Relaxed structures from a DFT study of the bcc Ta(110) / Al-terminated θ-CuAl2(110) junction

They can include metastable forms and reference structures, such as a clean host or a free molecule. Learned potentials proposed many of the starting structures, and made any amorphous part.

The stack (Al40Cu24Ta50), relaxed in r2SCAN under constraints:
114
Lattice="4.7366 0 0 0 16.7495 0 0 0 35" pbc="T T F"
Ta 2.368 0 6.5
Ta 0 1.675 6.5
Ta 2.368 3.35 6.5
Ta 0 5.025 6.5
Ta 2.368 6.7 6.5
Ta 0 8.375 6.5
Ta 2.368 10.05 6.5
Ta 0 11.725 6.5
Ta 2.368 13.4 6.5
Ta 0 15.075 6.5
Ta 0 0 8.803
Ta 2.368 1.675 8.803
Ta 0 3.35 8.803
Ta 2.368 5.025 8.803
Ta 0 6.7 8.803
Ta 2.368 8.375 8.803
Ta 0 10.05 8.803
Ta 2.368 11.725 8.803
Ta 0 13.4 8.803
Ta 2.368 15.075 8.803
Ta 2.37 10.063 11.032
Ta 2.368 0.052 11.143
Ta 2.367 3.291 11.147
Ta 0.002 4.958 11.101
Ta 2.37 6.662 11.085
Ta 4.736 8.356 11.068
Ta 0.007 11.753 11.076
Ta 2.376 13.431 11.096
Ta 0.003 15.137 11.114
Ta 4.735 1.669 11.182
Ta 2.373 5.059 13.343
Ta 0.005 6.678 13.339
Ta 2.373 8.453 13.287
Ta 0.006 10.07 13.26
Ta 2.37 15.008 13.349
Ta 2.377 11.69 13.359
Ta 0.005 13.409 13.364
Ta 2.376 1.664 13.533
Ta 0 3.349 13.588
Ta 0.003 16.737 13.578
Ta 2.357 6.888 15.449
Ta 0.034 8.478 15.447
Ta 0.012 11.666 15.483
Ta 2.364 3.662 15.612
Ta 2.375 13.229 15.622
Ta 2.463 16.362 15.601
Ta 0.009 1.682 15.886
Ta 4.701 5.3 16.01
Ta 2.412 10.043 15.987
Ta 0.023 14.781 15.983
Cu 2.398 1.636 17.066
Al 2.321 5.511 17.71
Al 0.05 10.063 17.677
Al 3.536 7.794 17.755
Cu 1.195 12.206 17.935
Cu 3.545 12.203 17.913
Cu 2.307 14.431 17.943
Al 1.066 16.578 17.941
Cu 1.175 7.789 17.959
Cu 1.157 3.458 18.127
Cu 3.596 3.498 18.099
Cu 3.526 16.499 18.195
Al 4.67 14.253 18.893
Al 4.73 5.606 19.012
Al 2.391 10.084 18.974
Al 2.45 1.686 19.396
Al 2.347 7.168 20.216
Al 0.011 8.631 20.193
Al 0.005 11.429 20.168
Al 2.374 12.849 20.154
Al 0.016 2.985 20.35
Al 2.374 4.421 20.292
Al 2.359 15.592 20.286
Al 4.72 0.31 20.385
Al 0 5.823 21.628
Al 2.357 10.013 21.611
Al 4.726 14.193 21.571
Al 2.362 1.629 21.934
Cu 1.177 7.919 22.39
Cu 3.549 7.918 22.371
Cu 1.18 12.116 22.366
Cu 3.549 12.099 22.371
Cu 1.173 16.25 22.441
Cu 1.176 3.752 22.459
Cu 3.555 3.762 22.456
Cu 3.548 16.249 22.461
Al 4.732 1.633 23.219
Al 2.364 5.821 23.219
Al 4.732 10.008 23.219
Al 2.364 14.195 23.219
Al 2.364 0.293 24.568
Al 2.364 2.974 24.568
Al 4.732 4.48 24.568
Al 4.732 7.161 24.568
Al 2.364 8.668 24.568
Al 2.364 11.348 24.568
Al 4.732 12.855 24.568
Al 4.732 15.536 24.568
Al 4.732 1.633 25.916
Al 2.364 5.821 25.916
Al 4.732 10.008 25.916
Al 2.364 14.195 25.916
Cu 1.179 3.727 26.712
Cu 3.548 3.727 26.712
Cu 1.179 7.914 26.712
Cu 3.548 7.914 26.712
Cu 1.179 12.102 26.712
Cu 3.548 12.102 26.712
Cu 1.179 16.289 26.712
Cu 3.548 16.289 26.712
Al 2.364 1.633 27.508
Al 4.732 5.821 27.508
Al 2.364 10.008 27.508
Al 4.732 14.195 27.508

The stack (Al40Cu24Ta50), relaxed in r2SCAN under constraints:
114
Lattice="4.7366 0 0 0 16.7495 0 0 0 35" pbc="T T F"
Ta 2.368 0 6.5
Ta 0 1.675 6.5
Ta 2.368 3.35 6.5
Ta 0 5.025 6.5
Ta 2.368 6.7 6.5
Ta 0 8.375 6.5
Ta 2.368 10.05 6.5
Ta 0 11.725 6.5
Ta 2.368 13.4 6.5
Ta 0 15.075 6.5
Ta 0 0 8.803
Ta 2.368 1.675 8.803
Ta 0 3.35 8.803
Ta 2.368 5.025 8.803
Ta 0 6.7 8.803
Ta 2.368 8.375 8.803
Ta 0 10.05 8.803
Ta 2.368 11.725 8.803
Ta 0 13.4 8.803
Ta 2.368 15.075 8.803
Ta 2.37 3.349 11.032
Ta 0 1.648 11.075
Ta 0.002 5.049 11.075
Ta 2.371 6.733 11.091
Ta 0.003 8.437 11.108
Ta 2.371 10.099 11.142
Ta 2.368 13.348 11.141
Ta 0 15.01 11.108
Ta 2.369 16.714 11.091
Ta 0.001 11.723 11.173
Ta 2.37 1.735 13.309
Ta 0.003 3.347 13.268
Ta 2.373 4.96 13.308
Ta 0.002 6.708 13.37
Ta 2.37 8.319 13.356
Ta 2.372 15.125 13.355
Ta 0.003 16.737 13.37
Ta 2.372 11.723 13.503
Ta 0.004 10.041 13.568
Ta 0.002 13.405 13.568
Ta 2.374 0.217 15.499
Ta 0.002 1.765 15.512
Ta 0.007 4.927 15.512
Ta 2.371 6.475 15.499
Ta 2.372 9.713 15.601
Ta 2.373 13.729 15.601
Ta 0.006 11.722 15.88
Ta 2.373 3.346 15.985
Ta 0.006 8.088 16.01
Ta 0.003 15.355 16.012
Al 2.375 11.72 17.172
Al 0.005 3.345 17.726
Al 2.373 7.812 17.744
Al 2.373 15.628 17.744
Cu 1.195 1.125 17.934
Cu 3.552 1.126 17.936
Cu 1.196 5.564 17.937
Cu 3.552 5.565 17.934
Cu 1.154 9.867 18.176
Cu 3.585 9.868 18.185
Cu 1.16 13.571 18.182
Cu 3.591 13.574 18.177
Al 2.374 3.345 18.96
Al 0.004 7.651 18.999
Al 0.005 15.789 18.999
Al 2.368 11.721 19.6
Al 2.374 0.519 20.205
Al 0.011 1.933 20.181
Al 0.006 4.758 20.182
Al 2.38 6.173 20.205
Al 2.372 8.906 20.328
Al 2.38 14.535 20.328
Al 0.006 10.367 20.397
Al 0.005 13.075 20.396
Al 2.381 3.345 21.618
Al 0.013 7.523 21.641
Al 0.012 15.916 21.642
Al 2.384 11.719 22.084
Cu 1.195 1.257 22.408
Cu 3.566 1.257 22.404
Cu 1.196 5.433 22.404
Cu 3.567 5.433 22.408
Cu 1.192 9.583 22.496
Cu 3.572 9.582 22.495
Cu 1.19 13.856 22.494
Cu 3.57 13.857 22.497
Al 0.014 3.344 23.265
Al 2.382 7.532 23.265
Al 0.014 11.719 23.265
Al 2.382 15.906 23.265
Al 0.014 0.497 24.613
Al 2.382 2.004 24.613
Al 2.382 4.685 24.613
Al 0.014 6.191 24.613
Al 0.014 8.872 24.613
Al 2.382 10.379 24.613
Al 2.382 13.059 24.613
Al 0.014 14.566 24.613
Al 0.014 3.344 25.961
Al 2.382 7.532 25.961
Al 0.014 11.719 25.961
Al 2.382 15.906 25.961
Cu 1.198 1.251 26.757
Cu 3.566 1.251 26.757
Cu 1.198 5.438 26.757
Cu 3.566 5.438 26.757
Cu 1.198 9.625 26.757
Cu 3.566 9.625 26.757
Cu 1.198 13.813 26.757
Cu 3.566 13.813 26.757
Al 2.382 3.344 27.554
Al 0.014 7.532 27.554
Al 2.382 11.719 27.554
Al 0.014 15.906 27.554

The stack (Al40Cu24Ta50), relaxed in r2SCAN under constraints:
114
Lattice="4.7366 0 0 0 16.7495 0 0 0 35" pbc="T T F"
Ta 2.368 0 6.5
Ta 0 1.675 6.5
Ta 2.368 3.35 6.5
Ta 0 5.025 6.5
Ta 2.368 6.7 6.5
Ta 0 8.375 6.5
Ta 2.368 10.05 6.5
Ta 0 11.725 6.5
Ta 2.368 13.4 6.5
Ta 0 15.075 6.5
Ta 0 0 8.803
Ta 2.368 1.675 8.803
Ta 0 3.35 8.803
Ta 2.368 5.025 8.803
Ta 0 6.7 8.803
Ta 2.368 8.375 8.803
Ta 0 10.05 8.803
Ta 2.368 11.725 8.803
Ta 0 13.4 8.803
Ta 2.368 15.075 8.803
Ta 2.369 16.745 11.041
Ta 4.735 1.695 11.064
Ta 2.366 3.373 11.079
Ta 0.002 5.086 11.117
Ta 2.379 6.766 11.144
Ta 2.375 9.989 11.144
Ta 4.735 11.668 11.12
Ta 2.366 13.377 11.088
Ta 0.002 15.05 11.072
Ta 0.017 8.375 11.171
Ta 2.375 1.601 13.307
Ta 2.377 4.923 13.316
Ta 2.375 11.84 13.326
Ta 2.376 15.13 13.338
Ta 0.008 16.733 13.26
Ta 0.005 3.305 13.361
Ta 0.005 13.452 13.383
Ta 4.713 6.645 13.539
Ta 4.717 10.112 13.53
Ta 2.327 8.378 13.59
Ta 0.055 1.513 15.51
Ta 2.369 3.133 15.535
Ta 2.237 6.204 15.578
Ta 2.25 10.553 15.581
Ta 2.378 13.628 15.608
Ta 0.022 15.213 15.588
Ta 4.466 8.388 15.713
Ta 4.682 4.637 15.993
Ta 4.698 12.097 15.976
Ta 2.406 16.748 15.976
Al 2.042 8.383 16.987
Al 3.558 2.178 17.801
Cu 0.01 0.006 17.855
Cu 2.452 4.399 17.902
Al 3.686 6.596 17.872
Al 3.68 10.174 17.883
Cu 2.445 12.353 17.914
Cu 1.221 14.571 17.922
Cu 3.577 14.564 17.935
Cu 1.205 2.185 17.971
Cu 1.234 6.462 18.219
Cu 1.223 10.309 18.222
Al 0.115 4.304 18.939
Al 0.075 12.531 18.891
Al 2.352 16.669 18.887
Al 2.335 8.382 19.507
Al 2.395 13.926 20.147
Al 0.024 15.347 20.128
Al 0.026 1.368 20.179
Al 2.377 2.832 20.203
Al 2.404 5.55 20.29
Al 2.402 11.208 20.291
Al 0.026 7.031 20.372
Al 0.017 9.716 20.368
Al 0.036 4.177 21.582
Al 0.031 12.571 21.562
Al 2.392 16.743 21.563
Al 2.395 8.373 22.006
Cu 3.581 14.653 22.345
Cu 1.207 2.08 22.374
Cu 3.58 2.093 22.354
Cu 3.588 6.237 22.431
Cu 3.585 10.508 22.431
Cu 1.209 14.657 22.362
Cu 1.211 6.237 22.459
Cu 1.207 10.515 22.451
Al 2.397 4.185 23.207
Al 0.029 8.372 23.207
Al 2.397 12.56 23.207
Al 0.029 16.747 23.207
Al 2.397 1.338 24.555
Al 0.029 2.845 24.555
Al 0.029 5.525 24.555
Al 2.397 7.032 24.555
Al 2.397 9.713 24.555
Al 0.029 11.219 24.555
Al 0.029 13.9 24.555
Al 2.397 15.407 24.555
Al 2.397 4.185 25.903
Al 0.029 8.372 25.903
Al 2.397 12.56 25.903
Al 0.029 16.747 25.903
Cu 1.213 2.091 26.7
Cu 3.581 2.091 26.7
Cu 1.213 6.279 26.7
Cu 3.581 6.279 26.7
Cu 1.213 10.466 26.7
Cu 3.581 10.466 26.7
Cu 1.213 14.653 26.7
Cu 3.581 14.653 26.7
Al 0.029 4.185 27.496
Al 2.397 8.372 27.496
Al 0.029 12.56 27.496
Al 2.397 16.747 27.496

The stack (Al40Cu24Ta50), relaxed in r2SCAN under constraints:
114
Lattice="4.7366 0 0 0 16.7495 0 0 0 35" pbc="T T F"
Ta 2.368 0 6.5
Ta 0 1.675 6.5
Ta 2.368 3.35 6.5
Ta 0 5.025 6.5
Ta 2.368 6.7 6.5
Ta 0 8.375 6.5
Ta 2.368 10.05 6.5
Ta 0 11.725 6.5
Ta 2.368 13.4 6.5
Ta 0 15.075 6.5
Ta 0 0 8.803
Ta 2.368 1.675 8.803
Ta 0 3.35 8.803
Ta 2.368 5.025 8.803
Ta 0 6.7 8.803
Ta 2.368 8.375 8.803
Ta 0 10.05 8.803
Ta 2.368 11.725 8.803
Ta 0 13.4 8.803
Ta 2.368 15.075 8.803
Ta 4.73 1.685 11.039
Ta 2.364 3.391 11.078
Ta 0 5.07 11.1
Ta 2.366 6.756 11.103
Ta 4.734 8.412 11.136
Ta 4.735 11.691 11.142
Ta 2.369 13.338 11.099
Ta 4.734 15.018 11.09
Ta 2.365 16.713 11.069
Ta 2.367 10.05 11.155
Ta 4.727 0.065 13.27
Ta 2.358 1.677 13.253
Ta 4.725 3.314 13.322
Ta 2.358 5.06 13.382
Ta 4.732 6.683 13.391
Ta 0.003 13.399 13.39
Ta 2.362 15.042 13.377
Ta 2.37 8.363 13.544
Ta 0.023 10.046 13.468
Ta 2.383 11.734 13.55
Ta 4.725 15.315 15.407
Ta 2.375 3.211 15.488
Ta 4.696 4.858 15.525
Ta 2.345 0.126 15.552
Ta 0.1 8.231 15.608
Ta 0.103 11.839 15.626
Ta 4.729 1.662 15.932
Ta 2.321 6.456 15.911
Ta 2.405 10.006 15.949
Ta 2.369 13.642 15.941
Al 4.729 14.012 17.644
Cu 2.309 1.618 17.818
Al 1.083 3.751 17.778
Cu 4.663 5.946 17.92
Al 3.443 8.041 17.874
Al 3.401 11.886 17.869
Cu 1.146 16.172 17.896
Cu 3.518 16.158 17.881
Cu 3.474 3.786 17.983
Cu 1.112 7.982 18.152
Cu 1.09 12.006 18.204
Cu 2.324 9.977 18.595
Al 4.642 1.512 18.86
Al 2.307 5.859 18.96
Al 2.333 14.165 18.988
Al 4.725 9.974 19.146
Al 2.32 0.204 20.107
Al 2.311 2.974 20.174
Al 4.655 4.423 20.21
Al 4.682 15.558 20.174
Al 4.669 7.122 20.307
Al 4.665 12.86 20.326
Al 2.286 8.532 20.447
Al 2.276 11.438 20.444
Al 4.664 1.6 21.541
Al 2.302 5.778 21.608
Al 2.298 14.182 21.628
Al 4.669 9.979 21.789
Cu 1.116 3.68 22.362
Cu 3.482 3.687 22.377
Cu 1.12 16.281 22.357
Cu 3.484 16.268 22.366
Cu 1.112 7.85 22.471
Cu 3.487 7.864 22.459
Cu 1.109 12.103 22.48
Cu 3.482 12.096 22.456
Al 2.3 1.604 23.209
Al 4.668 5.791 23.209
Al 2.3 9.979 23.209
Al 4.668 14.166 23.209
Al 4.668 0.264 24.557
Al 4.668 2.944 24.557
Al 2.3 4.451 24.557
Al 2.3 7.131 24.557
Al 4.668 8.638 24.557
Al 4.668 11.319 24.557
Al 2.3 12.826 24.557
Al 2.3 15.506 24.557
Al 2.3 1.604 25.905
Al 4.668 5.791 25.905
Al 2.3 9.979 25.905
Al 4.668 14.166 25.905
Cu 1.115 3.697 26.701
Cu 3.484 3.697 26.701
Cu 1.115 7.885 26.701
Cu 3.484 7.885 26.701
Cu 1.115 12.072 26.701
Cu 3.484 12.072 26.701
Cu 1.115 16.26 26.701
Cu 3.484 16.26 26.701
Al 4.668 1.604 27.498
Al 2.3 5.791 27.498
Al 4.668 9.979 27.498
Al 2.3 14.166 27.498

The stack (Al38Cu23Ta50), relaxed in r2SCAN under constraints:
111
Lattice="4.7366 0 0 0 16.7495 0 0 0 35" pbc="T T F"
Ta 2.368 0 6.5
Ta 0 1.675 6.5
Ta 2.368 3.35 6.5
Ta 0 5.025 6.5
Ta 2.368 6.7 6.5
Ta 0 8.375 6.5
Ta 2.368 10.05 6.5
Ta 0 11.725 6.5
Ta 2.368 13.4 6.5
Ta 0 15.075 6.5
Ta 0 0 8.803
Ta 2.368 1.675 8.803
Ta 0 3.35 8.803
Ta 2.368 5.025 8.803
Ta 0 6.7 8.803
Ta 2.368 8.375 8.803
Ta 0 10.05 8.803
Ta 2.368 11.725 8.803
Ta 0 13.4 8.803
Ta 2.368 15.075 8.803
Ta 4.733 1.654 11.077
Ta 2.367 3.361 11.076
Ta 0 5.068 11.073
Ta 2.372 6.72 11.117
Ta 0.006 8.375 11.106
Ta 2.373 10.057 11.105
Ta 0.004 11.726 11.108
Ta 2.37 13.402 11.118
Ta 4.734 15.053 11.118
Ta 2.364 16.704 11.079
Ta 2.348 1.589 13.32
Ta 4.724 3.444 13.294
Ta 2.375 5.104 13.347
Ta 4.719 16.674 13.342
Ta 2.39 8.383 13.396
Ta 0.02 10.027 13.424
Ta 2.378 11.751 13.441
Ta 4.735 13.37 13.393
Ta 0.02 6.734 13.492
Ta 2.354 15.037 13.524
Ta 4.7 1.741 15.341
Ta 2.325 3.336 15.401
Ta 2.425 6.77 15.647
Ta 2.403 10.028 15.632
Ta 0.012 11.693 15.632
Ta 4.711 14.988 15.646
Ta 4.711 4.931 15.846
Ta 2.333 0.052 15.883
Ta 0.049 8.466 15.852
Ta 2.363 13.321 15.93
Al 4.688 0.342 17.548
Al 2.306 4.881 17.596
Cu 1.125 2.568 17.744
Cu 3.488 2.553 17.738
Cu 0.61 6.733 17.831
Cu 1.143 10.695 17.885
Cu 3.503 10.833 17.882
Al 2.533 8.416 18.011
Cu 1.2 15.093 17.978
Cu 3.473 15.059 17.99
Al 0.028 12.977 18.128
Al 2.319 0.491 18.816
Al 4.641 4.578 18.808
Al 2.252 11.622 19.945
Al 4.644 1.871 19.966
Al 2.275 3.305 19.958
Al 2.1 6.131 19.96
Al 4.499 7.536 19.987
Al 4.617 10.191 20.009
Al 2.28 14.286 20.034
Al 4.655 15.85 20.06
Al 2.206 8.848 21.116
Al 4.614 12.992 21.149
Al 2.242 0.45 21.424
Al 4.599 4.677 21.411
Cu 1.058 2.558 22.125
Cu 3.425 2.569 22.112
Cu 1.014 6.783 22.138
Cu 3.369 6.759 22.113
Cu 1.053 10.934 22.126
Cu 3.416 10.915 22.114
Cu 1.061 15.08 22.134
Cu 3.439 15.085 22.138
Al 4.598 0.461 22.912
Al 2.23 4.648 22.912
Al 4.598 8.835 22.912
Al 2.23 13.023 22.912
Al 2.23 1.801 24.26
Al 4.598 3.308 24.26
Al 4.598 5.988 24.26
Al 2.23 7.495 24.26
Al 2.23 10.176 24.26
Al 4.598 11.682 24.26
Al 4.598 14.363 24.26
Al 2.23 15.87 24.26
Al 4.598 0.461 25.608
Al 2.23 4.648 25.608
Al 4.598 8.835 25.608
Al 2.23 13.023 25.608
Cu 1.046 2.554 26.405
Cu 3.414 2.554 26.405
Cu 1.046 6.742 26.405
Cu 3.414 6.742 26.405
Cu 1.046 10.929 26.405
Cu 3.414 10.929 26.405
Cu 1.046 15.116 26.405
Cu 3.414 15.116 26.405
Al 2.23 0.461 27.201
Al 4.598 4.648 27.201
Al 2.23 8.835 27.201
Al 4.598 13.023 27.201

The stack (Al40Cu24Ta50), relaxed in r2SCAN under constraints:
114
Lattice="4.7366 0 0 0 16.7495 0 0 0 35" pbc="T T F"
Ta 2.368 0 6.5
Ta 0 1.675 6.5
Ta 2.368 3.35 6.5
Ta 0 5.025 6.5
Ta 2.368 6.7 6.5
Ta 0 8.375 6.5
Ta 2.368 10.05 6.5
Ta 0 11.725 6.5
Ta 2.368 13.4 6.5
Ta 0 15.075 6.5
Ta 0 0 8.803
Ta 2.368 1.675 8.803
Ta 0 3.35 8.803
Ta 2.368 5.025 8.803
Ta 0 6.7 8.803
Ta 2.368 8.375 8.803
Ta 0 10.05 8.803
Ta 2.368 11.725 8.803
Ta 0 13.4 8.803
Ta 2.368 15.075 8.803
Ta 2.372 13.409 11.031
Ta 2.367 0.041 11.096
Ta 4.734 1.738 11.107
Ta 2.368 3.399 11.144
Ta 2.371 6.651 11.145
Ta 0.007 8.31 11.103
Ta 2.374 10.009 11.091
Ta 0.004 11.7 11.071
Ta 0.003 15.107 11.074
Ta 4.735 5.026 11.176
Ta 2.385 11.8 13.289
Ta 0.011 13.41 13.258
Ta 2.374 15.026 13.317
Ta 4.73 0.012 13.363
Ta 2.357 1.63 13.377
Ta 2.391 8.427 13.369
Ta 0.025 10.045 13.363
Ta 2.358 5.02 13.509
Ta 4.716 3.327 13.581
Ta 0.018 6.728 13.555
Ta 2.413 10.308 15.473
Ta 0.038 11.841 15.508
Ta 0.008 14.981 15.51
Ta 2.357 16.525 15.538
Ta 2.307 3.02 15.624
Ta 2.365 7.015 15.622
Ta 0.044 5.043 15.832
Ta 4.681 1.359 15.977
Ta 0.058 8.695 16.008
Ta 2.393 13.404 15.993
Cu 2.444 4.947 17.176
Al 2.467 9.005 17.73
Al 0.033 13.402 17.728
Al 2.262 1.175 17.792
Al 3.843 6.834 17.928
Cu 1.25 11.201 17.928
Cu 3.61 11.208 17.949
Cu 3.545 15.598 17.921
Cu 1.197 15.592 17.952
Cu 3.773 2.962 18.09
Cu 1.416 6.967 18.313
Cu 0.36 4.826 18.506
Al 4.697 0.833 19.015
Al 0.115 9.17 19.033
Al 2.402 13.388 18.969
Al 2.646 4.787 19.482
Al 2.46 10.567 20.224
Al 0.093 11.982 20.203
Al 0.059 14.783 20.199
Al 2.431 16.166 20.21
Al 2.539 2.106 20.4
Al 0.177 3.439 20.439
Al 2.55 7.834 20.381
Al 0.186 6.332 20.475
Al 2.498 13.372 21.629
Al 0.127 0.798 21.676
Al 0.154 9.193 21.671
Al 2.532 5.001 22.001
Cu 1.318 11.293 22.436
Cu 3.689 11.282 22.416
Cu 3.678 15.448 22.439
Cu 1.308 15.464 22.417
Cu 1.333 2.862 22.54
Cu 3.709 2.873 22.546
Cu 1.341 7.121 22.519
Cu 3.717 7.131 22.522
Al 2.519 0.81 23.282
Al 0.15 4.997 23.282
Al 2.519 9.184 23.282
Al 0.15 13.372 23.282
Al 0.15 2.15 24.63
Al 2.519 3.657 24.63
Al 2.519 6.337 24.63
Al 0.15 7.844 24.63
Al 0.15 10.525 24.63
Al 2.519 12.031 24.63
Al 2.519 14.712 24.63
Al 0.15 16.219 24.63
Al 2.519 0.81 25.978
Al 0.15 4.997 25.978
Al 2.519 9.184 25.978
Al 0.15 13.372 25.978
Cu 1.335 2.903 26.775
Cu 3.703 2.903 26.775
Cu 1.335 7.091 26.775
Cu 3.703 7.091 26.775
Cu 1.335 11.278 26.775
Cu 3.703 11.278 26.775
Cu 1.335 15.465 26.775
Cu 3.703 15.465 26.775
Al 0.15 0.81 27.571
Al 2.519 4.997 27.571
Al 0.15 9.184 27.571
Al 2.519 13.372 27.571

One of the parted halves (Ta50), relaxed in r2SCAN with the first 20 atoms held:
50
Lattice="4.7366 0 0 0 16.7495 0 0 0 35" pbc="T T F"
Ta 2.368 0 6.5
Ta 0 1.675 6.5
Ta 2.368 3.35 6.5
Ta 0 5.025 6.5
Ta 2.368 6.7 6.5
Ta 0 8.375 6.5
Ta 2.368 10.05 6.5
Ta 0 11.725 6.5
Ta 2.368 13.4 6.5
Ta 0 15.075 6.5
Ta 0 0 8.803
Ta 2.368 1.675 8.803
Ta 0 3.35 8.803
Ta 2.368 5.025 8.803
Ta 0 6.7 8.803
Ta 2.368 8.375 8.803
Ta 0 10.05 8.803
Ta 2.368 11.725 8.803
Ta 0 13.4 8.803
Ta 2.368 15.075 8.803
Ta 2.369 0 11.089
Ta 0 1.675 11.09
Ta 2.368 3.35 11.089
Ta 0 5.025 11.089
Ta 2.368 6.7 11.09
Ta 0.001 8.375 11.089
Ta 2.369 10.049 11.089
Ta 0 11.724 11.089
Ta 2.368 13.4 11.089
Ta 0 15.075 11.089
Ta 0 0 13.399
Ta 2.368 1.675 13.399
Ta 0.001 3.35 13.4
Ta 2.368 5.025 13.399
Ta 0 6.7 13.399
Ta 2.368 8.375 13.4
Ta 0 10.05 13.399
Ta 2.368 11.725 13.399
Ta 0 13.4 13.399
Ta 2.368 15.075 13.399
Ta 2.366 0 15.586
Ta 0.002 1.675 15.585
Ta 2.369 3.35 15.585
Ta 0.001 5.025 15.586
Ta 2.369 6.7 15.586
Ta 4.736 8.375 15.585
Ta 2.368 10.05 15.585
Ta 0.002 11.725 15.586
Ta 2.367 13.4 15.586
Ta 0.002 15.074 15.586

One of the parted halves (Al40Cu24), relaxed in r2SCAN with the first 28 atoms held:
64
Lattice="4.7366 0 0 0 16.7495 0 0 0 35" pbc="T T F"
Al 4.732 1.633 23.219
Al 2.364 5.821 23.219
Al 4.732 10.008 23.219
Al 2.364 14.195 23.219
Al 2.364 0.293 24.568
Al 2.364 2.974 24.568
Al 4.732 4.48 24.568
Al 4.732 7.161 24.568
Al 2.364 8.668 24.568
Al 2.364 11.348 24.568
Al 4.732 12.855 24.568
Al 4.732 15.536 24.568
Al 4.732 1.633 25.916
Al 2.364 5.821 25.916
Al 4.732 10.008 25.916
Al 2.364 14.195 25.916
Cu 1.179 3.727 26.712
Cu 3.548 3.727 26.712
Cu 1.179 7.914 26.712
Cu 3.548 7.914 26.712
Cu 1.179 12.102 26.712
Cu 3.548 12.102 26.712
Cu 1.179 16.289 26.712
Cu 3.548 16.289 26.712
Al 2.364 1.633 27.508
Al 4.732 5.821 27.508
Al 2.364 10.008 27.508
Al 4.732 14.195 27.508
Al 4.732 1.632 17.651
Al 2.364 5.82 17.652
Al 4.732 10.008 17.651
Al 2.364 14.194 17.65
Cu 1.179 3.726 18.175
Cu 3.548 3.726 18.181
Cu 1.18 7.914 18.181
Cu 3.548 7.914 18.175
Cu 1.179 12.101 18.175
Cu 3.548 12.101 18.18
Cu 1.179 16.288 18.181
Cu 3.548 16.288 18.175
Al 2.363 1.632 18.901
Al 4.732 5.82 18.901
Al 2.364 10.008 18.901
Al 4.732 14.195 18.901
Al 4.733 0.275 20.306
Al 4.73 2.989 20.306
Al 2.364 4.463 20.306
Al 2.363 7.177 20.306
Al 4.733 8.652 20.306
Al 4.731 11.365 20.306
Al 2.365 12.839 20.306
Al 2.362 15.552 20.306
Al 2.363 1.633 21.618
Al 4.732 5.82 21.619
Al 2.364 10.008 21.618
Al 4.732 14.195 21.618
Cu 1.179 3.727 22.438
Cu 3.548 3.727 22.435
Cu 1.179 7.914 22.435
Cu 3.548 7.914 22.438
Cu 1.179 12.102 22.438
Cu 3.548 12.102 22.435
Cu 1.179 16.289 22.435
Cu 3.548 16.289 22.438
